Relaxed structures from a DFT study of the reaction GeH3* → GeH2* + H* (decomposition of an adsorbed fragment; the group's H moves to a surface Si atom that is three or more bonds from its site, and its Ge atom bonds to a surface Si atom that is bonded to its site) at the two atoms of one dimer (Si-GeH3 and Si-H) on otherwise clean Si(001)-2×1, strained by −1.5% in its plane

They can include metastable forms and reference structures, such as a clean host or a free molecule. Learned potentials proposed many of the starting structures, and made any amorphous part.

A slab (GeH36Si112), relaxed in r2SCAN+rVV10 with the first 64 atoms held:
149
Lattice="15.1441 0 0 0 15.1441 0 0 0 25" pbc="T T F"
H 1.893 0.771 6
H 5.679 0.771 6
H 9.465 0.771 6
H 13.251 0.771 6
H 1.893 3.015 6
H 5.679 3.015 6
H 9.465 3.015 6
H 13.251 3.015 6
H 1.893 4.557 6
H 5.679 4.557 6
H 9.465 4.557 6
H 13.251 4.557 6
H 1.893 6.801 6
H 5.679 6.801 6
H 9.465 6.801 6
H 13.251 6.801 6
H 1.893 8.343 6
H 5.679 8.343 6
H 9.465 8.343 6
H 13.251 8.343 6
H 1.893 10.587 6
H 5.679 10.587 6
H 9.465 10.587 6
H 13.251 10.587 6
H 1.893 12.129 6
H 5.679 12.129 6
H 9.465 12.129 6
H 13.251 12.129 6
H 1.893 14.373 6
H 5.679 14.373 6
H 9.465 14.373 6
H 13.251 14.373 6
Si 1.893 1.893 6.98
Si 5.679 1.893 6.98
Si 9.465 1.893 6.98
Si 13.251 1.893 6.98
Si 1.893 5.679 6.98
Si 5.679 5.679 6.98
Si 9.465 5.679 6.98
Si 13.251 5.679 6.98
Si 1.893 9.465 6.98
Si 5.679 9.465 6.98
Si 9.465 9.465 6.98
Si 13.251 9.465 6.98
Si 1.893 13.251 6.98
Si 5.679 13.251 6.98
Si 9.465 13.251 6.98
Si 13.251 13.251 6.98
Si 0 1.893 8.354
Si 3.786 1.893 8.354
Si 7.572 1.893 8.354
Si 11.358 1.893 8.354
Si 0 5.679 8.354
Si 3.786 5.679 8.354
Si 7.572 5.679 8.354
Si 11.358 5.679 8.354
Si 0 9.465 8.354
Si 3.786 9.465 8.354
Si 7.572 9.465 8.354
Si 11.358 9.465 8.354
Si 0 13.251 8.354
Si 3.786 13.251 8.354
Si 7.572 13.251 8.354
Si 11.358 13.251 8.354
Si 3.85 0 9.725
Si 7.557 0 9.728
Si 11.421 0 9.726
Si 15.125 0 9.728
Si 3.808 3.786 9.726
Si 7.514 3.787 9.731
Si 11.372 3.785 9.725
Si 15.085 3.784 9.723
Si 3.849 7.572 9.725
Si 7.541 7.572 9.72
Si 11.415 7.572 9.721
Si 15.127 7.572 9.726
Si 3.808 11.358 9.726
Si 7.514 11.358 9.731
Si 11.373 11.36 9.725
Si 15.085 11.36 9.723
Si 1.921 0 11.001
Si 9.496 0 11.006
Si 1.868 3.786 11
Si 9.443 3.789 11.016
Si 1.921 7.572 11.003
Si 9.481 7.572 10.985
Si 1.868 11.359 11
Si 9.443 11.354 11.015
Si 5.708 0 11.194
Si 13.276 0 11.199
Si 5.653 3.789 11.198
Si 13.224 3.777 11.184
Si 5.701 7.572 11.198
Si 13.273 7.572 11.186
Si 5.653 11.355 11.198
Si 13.224 11.367 11.184
Si 1.889 1.893 12.346
Si 1.89 5.678 12.347
Si 9.429 5.694 12.336
Si 1.89 9.467 12.347
Si 9.429 9.451 12.336
Si 1.889 13.251 12.345
Si 9.465 1.891 12.357
Si 9.465 13.253 12.357
Si 5.676 1.892 12.613
Si 13.245 1.894 12.618
Si 5.685 5.679 12.621
Si 13.261 5.671 12.593
Si 5.685 9.466 12.62
Si 13.26 9.473 12.593
Si 5.677 13.252 12.614
Si 13.245 13.25 12.619
Si 11.255 5.715 13.837
Si 11.255 9.43 13.837
Si 3.686 1.782 13.889
Si 11.259 1.771 13.909
Si 0.094 2.005 13.891
Si 7.662 1.997 13.895
Si 0.093 5.559 13.888
Si 7.683 5.622 13.884
Si 3.689 5.792 13.888
Si 3.689 9.354 13.887
Si 7.683 9.521 13.884
Si 0.092 9.583 13.888
Si 0.095 13.137 13.891
Si 7.663 13.145 13.894
Si 3.686 13.365 13.889
Si 11.258 13.374 13.909
Si 0.985 -0.001 14.631
Si 8.56 -0.001 14.642
Si 2.791 3.789 14.624
Si 10.316 3.751 14.638
Si 0.974 7.571 14.62
Si 2.792 11.358 14.624
Si 10.316 11.394 14.639
Si 8.193 7.572 15.094
Si 10.587 7.573 15.106
Si 3.201 0.001 15.387
Si 10.775 0 15.41
Si 0.577 3.783 15.393
Si 8.111 3.803 15.361
Si 3.184 7.573 15.379
Si 8.111 11.34 15.362
Si 0.578 11.359 15.392
H 11.18 7.573 16.475
H 5.871 7.602 17.337
Ge 7.398 7.577 17.334
H 7.879 6.326 18.061
H 7.921 8.806 18.068

A slab (GeH36Si112), relaxed in r2SCAN+rVV10 with the first 64 atoms held:
149
Lattice="15.1441 0 0 0 15.1441 0 0 0 25" pbc="T T F"
H 1.893 0.771 6
H 5.679 0.771 6
H 9.465 0.771 6
H 13.251 0.771 6
H 1.893 3.015 6
H 5.679 3.015 6
H 9.465 3.015 6
H 13.251 3.015 6
H 1.893 4.557 6
H 5.679 4.557 6
H 9.465 4.557 6
H 13.251 4.557 6
H 1.893 6.801 6
H 5.679 6.801 6
H 9.465 6.801 6
H 13.251 6.801 6
H 1.893 8.343 6
H 5.679 8.343 6
H 9.465 8.343 6
H 13.251 8.343 6
H 1.893 10.587 6
H 5.679 10.587 6
H 9.465 10.587 6
H 13.251 10.587 6
H 1.893 12.129 6
H 5.679 12.129 6
H 9.465 12.129 6
H 13.251 12.129 6
H 1.893 14.373 6
H 5.679 14.373 6
H 9.465 14.373 6
H 13.251 14.373 6
Si 1.893 1.893 6.98
Si 5.679 1.893 6.98
Si 9.465 1.893 6.98
Si 13.251 1.893 6.98
Si 1.893 5.679 6.98
Si 5.679 5.679 6.98
Si 9.465 5.679 6.98
Si 13.251 5.679 6.98
Si 1.893 9.465 6.98
Si 5.679 9.465 6.98
Si 9.465 9.465 6.98
Si 13.251 9.465 6.98
Si 1.893 13.251 6.98
Si 5.679 13.251 6.98
Si 9.465 13.251 6.98
Si 13.251 13.251 6.98
Si 0 1.893 8.354
Si 3.786 1.893 8.354
Si 7.572 1.893 8.354
Si 11.358 1.893 8.354
Si 0 5.679 8.354
Si 3.786 5.679 8.354
Si 7.572 5.679 8.354
Si 11.358 5.679 8.354
Si 0 9.465 8.354
Si 3.786 9.465 8.354
Si 7.572 9.465 8.354
Si 11.358 9.465 8.354
Si 0 13.251 8.354
Si 3.786 13.251 8.354
Si 7.572 13.251 8.354
Si 11.358 13.251 8.354
Si 3.804 0 9.728
Si 7.508 0 9.726
Si 11.372 0 9.728
Si 15.08 0 9.726
Si 3.845 3.784 9.723
Si 7.557 3.785 9.726
Si 11.417 3.786 9.729
Si 15.122 3.786 9.727
Si 3.802 7.572 9.725
Si 7.513 7.572 9.72
Si 11.388 7.572 9.719
Si 15.081 7.572 9.726
Si 3.846 11.36 9.722
Si 7.557 11.359 9.726
Si 11.417 11.358 9.729
Si 15.123 11.358 9.727
Si 1.865 0.001 11.003
Si 9.433 -0.001 11.007
Si 1.918 3.787 11.001
Si 9.489 3.789 11.013
Si 1.866 7.573 11.004
Si 9.448 7.572 10.983
Si 1.919 11.359 11
Si 9.489 11.357 11.013
Si 5.652 0 11.198
Si 13.221 0 11.195
Si 5.705 3.777 11.185
Si 13.277 3.789 11.198
Si 5.654 7.572 11.184
Si 13.228 7.571 11.199
Si 5.705 11.367 11.185
Si 13.277 11.354 11.198
Si 1.893 1.895 12.347
Si 1.893 5.678 12.348
Si 9.505 5.692 12.333
Si 1.894 9.468 12.348
Si 9.506 9.453 12.331
Si 1.894 13.251 12.347
Si 9.465 1.892 12.356
Si 9.466 13.253 12.36
Si 5.682 1.893 12.619
Si 13.253 1.892 12.615
Si 5.665 5.673 12.592
Si 13.244 5.678 12.622
Si 5.665 9.471 12.593
Si 13.244 9.465 12.622
Si 5.683 13.25 12.619
Si 13.253 13.251 12.614
Si 7.675 5.719 13.825
Si 7.676 9.427 13.823
Si 0.098 1.78 13.893
Si 7.67 1.772 13.906
Si 3.689 2.007 13.89
Si 11.265 1.998 13.896
Si 3.69 5.562 13.89
Si 11.245 5.621 13.89
Si 0.096 5.788 13.889
Si 0.097 9.351 13.889
Si 11.245 9.522 13.889
Si 3.69 9.582 13.89
Si 3.69 13.137 13.891
Si 11.267 13.145 13.899
Si 0.099 13.36 13.891
Si 7.669 13.372 13.909
Si 2.796 0 14.627
Si 10.369 -0.001 14.642
Si 0.99 3.785 14.634
Si 8.609 3.755 14.634
Si 2.807 7.572 14.629
Si 0.991 11.354 14.632
Si 8.61 11.389 14.635
Si 8.317 7.573 15.111
Si 10.718 7.572 15.087
Si 8.153 0.001 15.408
Si 3.207 3.785 15.393
Si 10.813 3.803 15.366
Si 0.592 7.57 15.384
Si 10.815 11.339 15.365
Si 3.208 11.359 15.394
Si 0.584 15.142 15.389
H 11.235 7.573 16.487
H 5.683 7.585 16.918
Ge 7.188 7.575 17.196
H 7.525 6.326 18.004
H 7.541 8.817 18.008

A slab (GeH36Si112), relaxed in r2SCAN+rVV10 with the first 64 atoms held:
149
Lattice="15.1441 0 0 0 15.1441 0 0 0 25" pbc="T T F"
H 1.893 0.771 6
H 5.679 0.771 6
H 9.465 0.771 6
H 13.251 0.771 6
H 1.893 3.015 6
H 5.679 3.015 6
H 9.465 3.015 6
H 13.251 3.015 6
H 1.893 4.557 6
H 5.679 4.557 6
H 9.465 4.557 6
H 13.251 4.557 6
H 1.893 6.801 6
H 5.679 6.801 6
H 9.465 6.801 6
H 13.251 6.801 6
H 1.893 8.343 6
H 5.679 8.343 6
H 9.465 8.343 6
H 13.251 8.343 6
H 1.893 10.587 6
H 5.679 10.587 6
H 9.465 10.587 6
H 13.251 10.587 6
H 1.893 12.129 6
H 5.679 12.129 6
H 9.465 12.129 6
H 13.251 12.129 6
H 1.893 14.373 6
H 5.679 14.373 6
H 9.465 14.373 6
H 13.251 14.373 6
Si 1.893 1.893 6.98
Si 5.679 1.893 6.98
Si 9.465 1.893 6.98
Si 13.251 1.893 6.98
Si 1.893 5.679 6.98
Si 5.679 5.679 6.98
Si 9.465 5.679 6.98
Si 13.251 5.679 6.98
Si 1.893 9.465 6.98
Si 5.679 9.465 6.98
Si 9.465 9.465 6.98
Si 13.251 9.465 6.98
Si 1.893 13.251 6.98
Si 5.679 13.251 6.98
Si 9.465 13.251 6.98
Si 13.251 13.251 6.98
Si 0 1.893 8.354
Si 3.786 1.893 8.354
Si 7.572 1.893 8.354
Si 11.358 1.893 8.354
Si 0 5.679 8.354
Si 3.786 5.679 8.354
Si 7.572 5.679 8.354
Si 11.358 5.679 8.354
Si 0 9.465 8.354
Si 3.786 9.465 8.354
Si 7.572 9.465 8.354
Si 11.358 9.465 8.354
Si 0 13.251 8.354
Si 3.786 13.251 8.354
Si 7.572 13.251 8.354
Si 11.358 13.251 8.354
Si 3.804 0 9.728
Si 7.509 0 9.726
Si 11.374 0 9.731
Si 15.081 0 9.726
Si 3.839 3.785 9.727
Si 7.553 3.784 9.725
Si 11.412 3.784 9.726
Si 15.127 3.786 9.728
Si 3.809 7.572 9.723
Si 7.513 7.572 9.72
Si 11.387 7.572 9.718
Si 15.088 7.572 9.723
Si 3.839 11.359 9.727
Si 7.553 11.36 9.725
Si 11.412 11.36 9.726
Si 15.126 11.359 9.728
Si 1.864 0 11.004
Si 9.434 0 11.009
Si 1.914 3.792 11.017
Si 9.486 3.787 11.012
Si 1.872 7.572 10.998
Si 9.449 7.572 10.983
Si 1.914 11.352 11.017
Si 9.485 11.357 11.012
Si 5.653 0 11.198
Si 13.224 0 11.199
Si 5.703 3.779 11.185
Si 13.275 3.779 11.187
Si 5.659 7.572 11.189
Si 13.233 7.572 11.19
Si 5.703 11.365 11.185
Si 13.274 11.365 11.187
Si 9.505 5.691 12.331
Si 9.504 9.453 12.33
Si 1.896 1.891 12.354
Si 9.467 1.893 12.358
Si 1.933 5.692 12.351
Si 1.933 9.452 12.351
Si 1.896 13.253 12.354
Si 9.467 13.252 12.359
Si 5.685 1.893 12.617
Si 13.257 1.893 12.62
Si 5.662 5.67 12.597
Si 13.227 5.671 12.598
Si 5.661 9.474 12.597
Si 13.227 9.473 12.598
Si 5.685 13.251 12.617
Si 13.257 13.251 12.619
Si 0.085 5.709 13.843
Si 7.675 5.715 13.821
Si 0.085 9.434 13.843
Si 7.675 9.428 13.821
Si 0.103 1.771 13.903
Si 7.671 1.773 13.908
Si 3.696 2.001 13.895
Si 11.268 2 13.898
Si 3.687 5.613 13.893
Si 11.244 5.614 13.886
Si 3.686 9.532 13.893
Si 11.243 9.531 13.886
Si 3.696 13.145 13.895
Si 11.268 13.145 13.899
Si 0.102 13.372 13.903
Si 7.67 13.37 13.909
Si 2.802 0.001 14.64
Si 10.371 0 14.641
Si 1.041 3.753 14.636
Si 8.61 3.756 14.637
Si 1.041 11.39 14.636
Si 8.61 11.388 14.637
Si 0.791 7.571 15.052
Si 3.184 7.572 15.082
Si 8.322 7.572 15.102
Si 10.735 7.572 15.076
Si 0.586 -0.001 15.405
Si 8.156 0 15.406
Si 3.249 3.799 15.371
Si 10.817 3.802 15.369
Si 3.248 11.345 15.37
Si 10.816 11.342 15.369
H 3.683 7.573 16.488
H 11.251 7.573 16.476
Ge 7.194 7.571 17.166
H 7.43 6.318 18.017
H 7.42 8.831 18.011

A slab (GeH36Si112), relaxed in r2SCAN+rVV10 with the first 64 atoms held:
149
Lattice="15.1441 0 0 0 15.1441 0 0 0 25" pbc="T T F"
H 1.893 0.771 6
H 5.679 0.771 6
H 9.465 0.771 6
H 13.251 0.771 6
H 1.893 3.015 6
H 5.679 3.015 6
H 9.465 3.015 6
H 13.251 3.015 6
H 1.893 4.557 6
H 5.679 4.557 6
H 9.465 4.557 6
H 13.251 4.557 6
H 1.893 6.801 6
H 5.679 6.801 6
H 9.465 6.801 6
H 13.251 6.801 6
H 1.893 8.343 6
H 5.679 8.343 6
H 9.465 8.343 6
H 13.251 8.343 6
H 1.893 10.587 6
H 5.679 10.587 6
H 9.465 10.587 6
H 13.251 10.587 6
H 1.893 12.129 6
H 5.679 12.129 6
H 9.465 12.129 6
H 13.251 12.129 6
H 1.893 14.373 6
H 5.679 14.373 6
H 9.465 14.373 6
H 13.251 14.373 6
Si 1.893 1.893 6.98
Si 5.679 1.893 6.98
Si 9.465 1.893 6.98
Si 13.251 1.893 6.98
Si 1.893 5.679 6.98
Si 5.679 5.679 6.98
Si 9.465 5.679 6.98
Si 13.251 5.679 6.98
Si 1.893 9.465 6.98
Si 5.679 9.465 6.98
Si 9.465 9.465 6.98
Si 13.251 9.465 6.98
Si 1.893 13.251 6.98
Si 5.679 13.251 6.98
Si 9.465 13.251 6.98
Si 13.251 13.251 6.98
Si 0 1.893 8.354
Si 3.786 1.893 8.354
Si 7.572 1.893 8.354
Si 11.358 1.893 8.354
Si 0 5.679 8.354
Si 3.786 5.679 8.354
Si 7.572 5.679 8.354
Si 11.358 5.679 8.354
Si 0 9.465 8.354
Si 3.786 9.465 8.354
Si 7.572 9.465 8.354
Si 11.358 9.465 8.354
Si 0 13.251 8.354
Si 3.786 13.251 8.354
Si 7.572 13.251 8.354
Si 11.358 13.251 8.354
Si 3.805 0 9.728
Si 7.509 0 9.724
Si 11.378 0 9.727
Si 15.082 0 9.726
Si 3.835 3.782 9.72
Si 7.567 3.789 9.734
Si 11.401 3.788 9.734
Si 15.133 3.782 9.72
Si 3.806 7.572 9.721
Si 7.509 7.572 9.723
Si 11.38 7.572 9.724
Si 15.087 7.572 9.72
Si 3.835 11.362 9.72
Si 7.567 11.356 9.734
Si 11.401 11.356 9.734
Si 15.133 11.362 9.72
Si 1.866 0 11.003
Si 9.437 0 11
Si 1.914 3.79 11.015
Si 1.869 7.572 10.996
Si 9.439 7.572 10.996
Si 1.915 11.355 11.015
Si 9.488 3.821 11.056
Si 9.488 11.324 11.056
Si 5.653 0 11.197
Si 13.226 0 11.197
Si 5.698 3.766 11.166
Si 13.282 3.765 11.167
Si 5.653 7.572 11.187
Si 13.233 7.572 11.186
Si 5.698 11.378 11.166
Si 13.282 11.379 11.167
Si 1.928 5.691 12.347
Si 1.928 9.454 12.346
Si 1.897 1.89 12.353
Si 9.466 1.892 12.353
Si 9.5 5.739 12.406
Si 9.5 9.405 12.406
Si 1.897 13.254 12.354
Si 9.466 13.253 12.354
Si 5.685 1.892 12.615
Si 13.261 1.892 12.616
Si 5.643 5.648 12.569
Si 13.243 5.649 12.568
Si 5.642 9.495 12.569
Si 13.243 9.495 12.568
Si 5.685 13.252 12.615
Si 13.261 13.252 12.615
Si 0.084 5.708 13.836
Si 7.611 5.705 13.846
Si 0.084 9.435 13.836
Si 7.61 9.436 13.847
Si 0.104 1.771 13.902
Si 7.673 1.767 13.902
Si 3.696 2 13.893
Si 11.268 1.994 13.889
Si 3.683 5.607 13.882
Si 11.297 5.624 13.898
Si 3.683 9.537 13.881
Si 11.296 9.52 13.898
Si 3.697 13.144 13.895
Si 11.269 13.151 13.89
Si 0.103 13.372 13.903
Si 7.673 13.375 13.902
Si 2.803 0 14.638
Si 10.366 0 14.642
Si 1.04 3.754 14.632
Si 8.594 3.755 14.639
Si 1.04 11.389 14.633
Si 8.592 11.386 14.639
Si 0.798 7.572 15.042
Si 3.196 7.572 15.067
Si 7.687 7.571 15.222
Si 11.418 7.572 15.191
Si 10.805 3.799 15.344
Si 10.803 11.345 15.344
Si 0.588 0 15.403
Si 8.15 -0.001 15.413
Si 3.247 3.8 15.368
Si 3.247 11.343 15.369
H 12.696 7.572 15.977
H 3.697 7.572 16.471
Ge 9.552 7.573 16.678
H 9.522 6.329 17.566
H 9.521 8.82 17.561

A slab (GeH36Si112), relaxed in r2SCAN+rVV10 with the first 64 atoms held:
149
Lattice="15.1441 0 0 0 15.1441 0 0 0 25" pbc="T T F"
H 1.893 0.771 6
H 5.679 0.771 6
H 9.465 0.771 6
H 13.251 0.771 6
H 1.893 3.015 6
H 5.679 3.015 6
H 9.465 3.015 6
H 13.251 3.015 6
H 1.893 4.557 6
H 5.679 4.557 6
H 9.465 4.557 6
H 13.251 4.557 6
H 1.893 6.801 6
H 5.679 6.801 6
H 9.465 6.801 6
H 13.251 6.801 6
H 1.893 8.343 6
H 5.679 8.343 6
H 9.465 8.343 6
H 13.251 8.343 6
H 1.893 10.587 6
H 5.679 10.587 6
H 9.465 10.587 6
H 13.251 10.587 6
H 1.893 12.129 6
H 5.679 12.129 6
H 9.465 12.129 6
H 13.251 12.129 6
H 1.893 14.373 6
H 5.679 14.373 6
H 9.465 14.373 6
H 13.251 14.373 6
Si 1.893 1.893 6.98
Si 5.679 1.893 6.98
Si 9.465 1.893 6.98
Si 13.251 1.893 6.98
Si 1.893 5.679 6.98
Si 5.679 5.679 6.98
Si 9.465 5.679 6.98
Si 13.251 5.679 6.98
Si 1.893 9.465 6.98
Si 5.679 9.465 6.98
Si 9.465 9.465 6.98
Si 13.251 9.465 6.98
Si 1.893 13.251 6.98
Si 5.679 13.251 6.98
Si 9.465 13.251 6.98
Si 13.251 13.251 6.98
Si 0 1.893 8.354
Si 3.786 1.893 8.354
Si 7.572 1.893 8.354
Si 11.358 1.893 8.354
Si 0 5.679 8.354
Si 3.786 5.679 8.354
Si 7.572 5.679 8.354
Si 11.358 5.679 8.354
Si 0 9.465 8.354
Si 3.786 9.465 8.354
Si 7.572 9.465 8.354
Si 11.358 9.465 8.354
Si 0 13.251 8.354
Si 3.786 13.251 8.354
Si 7.572 13.251 8.354
Si 11.358 13.251 8.354
Si 3.815 0.004 9.734
Si 7.532 0.002 9.747
Si 15.078 0.002 9.725
Si 3.838 3.78 9.71
Si 7.557 3.783 9.722
Si 11.429 3.773 9.714
Si 15.13 3.785 9.723
Si 3.807 7.579 9.717
Si 7.524 7.577 9.715
Si 11.401 7.587 9.708
Si 15.098 7.574 9.717
Si 11.385 11.35 9.745
Si 3.841 11.354 9.725
Si 7.551 11.356 9.734
Si 15.113 11.356 9.726
Si 11.347 0.006 9.752
Si 1.866 0.001 10.998
Si 1.923 3.788 11.001
Si 9.504 3.754 10.983
Si 1.877 7.571 11.002
Si 9.47 7.616 10.967
Si 1.91 11.357 10.998
Si 9.43 0.02 11.099
Si 9.459 11.322 11.06
Si 5.669 0.01 11.211
Si 13.217 0.005 11.195
Si 5.689 3.776 11.16
Si 13.285 3.786 11.184
Si 5.656 7.59 11.168
Si 13.248 7.575 11.174
Si 5.697 11.343 11.194
Si 13.261 11.347 11.193
Si 9.586 5.69 12.197
Si 1.886 1.893 12.343
Si 1.885 9.466 12.345
Si 1.886 13.251 12.341
Si 1.923 5.679 12.35
Si 9.42 9.426 12.423
Si 9.444 13.23 12.398
Si 9.424 1.937 12.457
Si 5.669 5.68 12.535
Si 5.667 1.918 12.629
Si 13.26 1.904 12.614
Si 13.291 5.685 12.583
Si 5.68 9.452 12.632
Si 13.245 9.451 12.611
Si 5.651 13.241 12.603
Si 13.263 13.245 12.601
Si 7.762 5.693 13.559
Si 11.287 5.668 13.795
Si 0.099 1.779 13.893
Si 3.676 2.013 13.889
Si 11.29 2.005 13.922
Si 3.727 5.568 13.891
Si 0.119 5.789 13.878
Si 0.09 9.34 13.89
Si 11.248 9.44 13.876
Si 3.681 9.579 13.881
Si 3.675 13.133 13.888
Si 7.621 13.179 13.889
Si 11.289 13.168 13.889
Si 0.097 13.358 13.887
Si 7.605 2.043 13.996
Si 7.636 9.383 13.975
Si 2.796 0.001 14.626
Si 0.997 3.785 14.628
Si 2.812 7.567 14.624
Si 0.978 11.348 14.627
Si 10.585 0.01 14.829
Si 8.329 0.017 14.852
Si 10.683 3.886 15.149
Si 8.291 4.027 15.113
Si 8.267 7.377 15.09
Si 10.667 7.514 15.082
Si 10.659 11.305 15.123
Si 8.264 11.315 15.159
Si 3.213 3.792 15.389
Si 0.598 7.561 15.385
Si 3.193 11.353 15.386
Si 0.582 15.139 15.385
H 11.218 7.471 16.469
H 7.718 11.357 16.546
H 5.934 5.699 16.668
Ge 7.471 5.707 16.699
H 7.931 5.724 18.163

A slab (GeH36Si112, net moment 2 μB), relaxed in r2SCAN+rVV10 with the first 64 atoms held:
149
Lattice="15.1441 0 0 0 15.1441 0 0 0 25" pbc="T T F"
H 1.893 0.771 6
H 5.679 0.771 6
H 9.465 0.771 6
H 13.251 0.771 6
H 1.893 3.015 6
H 5.679 3.015 6
H 9.465 3.015 6
H 13.251 3.015 6
H 1.893 4.557 6
H 5.679 4.557 6
H 9.465 4.557 6
H 13.251 4.557 6
H 1.893 6.801 6
H 5.679 6.801 6
H 9.465 6.801 6
H 13.251 6.801 6
H 1.893 8.343 6
H 5.679 8.343 6
H 9.465 8.343 6
H 13.251 8.343 6
H 1.893 10.587 6
H 5.679 10.587 6
H 9.465 10.587 6
H 13.251 10.587 6
H 1.893 12.129 6
H 5.679 12.129 6
H 9.465 12.129 6
H 13.251 12.129 6
H 1.893 14.373 6
H 5.679 14.373 6
H 9.465 14.373 6
H 13.251 14.373 6
Si 1.893 1.893 6.98
Si 5.679 1.893 6.98
Si 9.465 1.893 6.98
Si 13.251 1.893 6.98
Si 1.893 5.679 6.98
Si 5.679 5.679 6.98
Si 9.465 5.679 6.98
Si 13.251 5.679 6.98
Si 1.893 9.465 6.98
Si 5.679 9.465 6.98
Si 9.465 9.465 6.98
Si 13.251 9.465 6.98
Si 1.893 13.251 6.98
Si 5.679 13.251 6.98
Si 9.465 13.251 6.98
Si 13.251 13.251 6.98
Si 0 1.893 8.354
Si 3.786 1.893 8.354
Si 7.572 1.893 8.354
Si 11.358 1.893 8.354
Si 0 5.679 8.354
Si 3.786 5.679 8.354
Si 7.572 5.679 8.354
Si 11.358 5.679 8.354
Si 0 9.465 8.354
Si 3.786 9.465 8.354
Si 7.572 9.465 8.354
Si 11.358 9.465 8.354
Si 0 13.251 8.354
Si 3.786 13.251 8.354
Si 7.572 13.251 8.354
Si 11.358 13.251 8.354
Si 3.816 0.003 9.736
Si 7.533 0.003 9.749
Si 11.352 0.007 9.75
Si 15.08 0.001 9.724
Si 3.836 3.779 9.71
Si 7.552 3.783 9.716
Si 11.429 3.772 9.712
Si 15.128 3.784 9.724
Si 3.806 7.578 9.717
Si 7.523 7.576 9.72
Si 11.402 7.586 9.706
Si 15.099 7.574 9.716
Si 3.84 11.355 9.726
Si 7.546 11.356 9.73
Si 11.384 11.35 9.745
Si 15.11 11.357 9.729
Si 1.867 0 10.999
Si 9.499 3.744 10.972
Si 1.921 3.786 11.002
Si 1.876 7.571 11.002
Si 9.473 7.618 10.97
Si 1.908 11.359 10.999
Si 9.435 0.021 11.093
Si 9.454 11.337 11.052
Si 5.669 0.008 11.214
Si 13.221 0.002 11.192
Si 5.687 3.77 11.16
Si 13.281 3.78 11.186
Si 5.653 7.59 11.17
Si 13.248 7.577 11.172
Si 5.696 11.35 11.195
Si 13.256 11.353 11.198
Si 9.576 5.682 12.185
Si 1.885 1.892 12.346
Si 1.921 5.679 12.348
Si 1.882 9.466 12.344
Si 1.885 13.251 12.345
Si 9.421 1.942 12.443
Si 9.416 9.438 12.411
Si 9.446 13.233 12.39
Si 5.662 5.677 12.529
Si 5.673 1.914 12.635
Si 13.254 1.896 12.617
Si 13.297 5.684 12.578
Si 5.674 9.456 12.628
Si 13.246 9.453 12.611
Si 5.662 13.243 12.612
Si 13.253 13.251 12.61
Si 7.755 5.682 13.555
Si 11.287 5.688 13.782
Si 0.096 1.775 13.896
Si 11.268 1.936 13.905
Si 3.677 2.011 13.889
Si 3.724 5.567 13.89
Si 0.12 5.789 13.879
Si 0.09 9.341 13.891
Si 11.244 9.437 13.873
Si 3.678 9.582 13.882
Si 3.677 13.135 13.888
Si 7.644 13.218 13.888
Si 11.265 13.217 13.884
Si 0.093 13.361 13.889
Si 7.621 1.997 13.992
Si 7.631 9.395 13.969
Si 2.795 0.001 14.63
Si 0.995 3.781 14.627
Si 2.812 7.568 14.623
Si 0.976 11.351 14.627
Si 8.276 0.01 15.023
Si 10.586 0.002 14.979
Si 10.635 3.859 15.048
Si 8.25 4.005 15.102
Si 8.252 7.378 15.078
Si 10.647 7.519 15.074
Si 10.637 11.326 15.087
Si 8.242 11.33 15.151
Si 3.21 3.79 15.388
Si 0.597 7.562 15.386
Si 3.191 11.356 15.388
Si 0.581 15.138 15.391
H 11.213 7.471 16.454
H 7.713 11.369 16.544
H 5.931 5.696 16.682
Ge 7.468 5.704 16.691
H 7.947 5.713 18.149
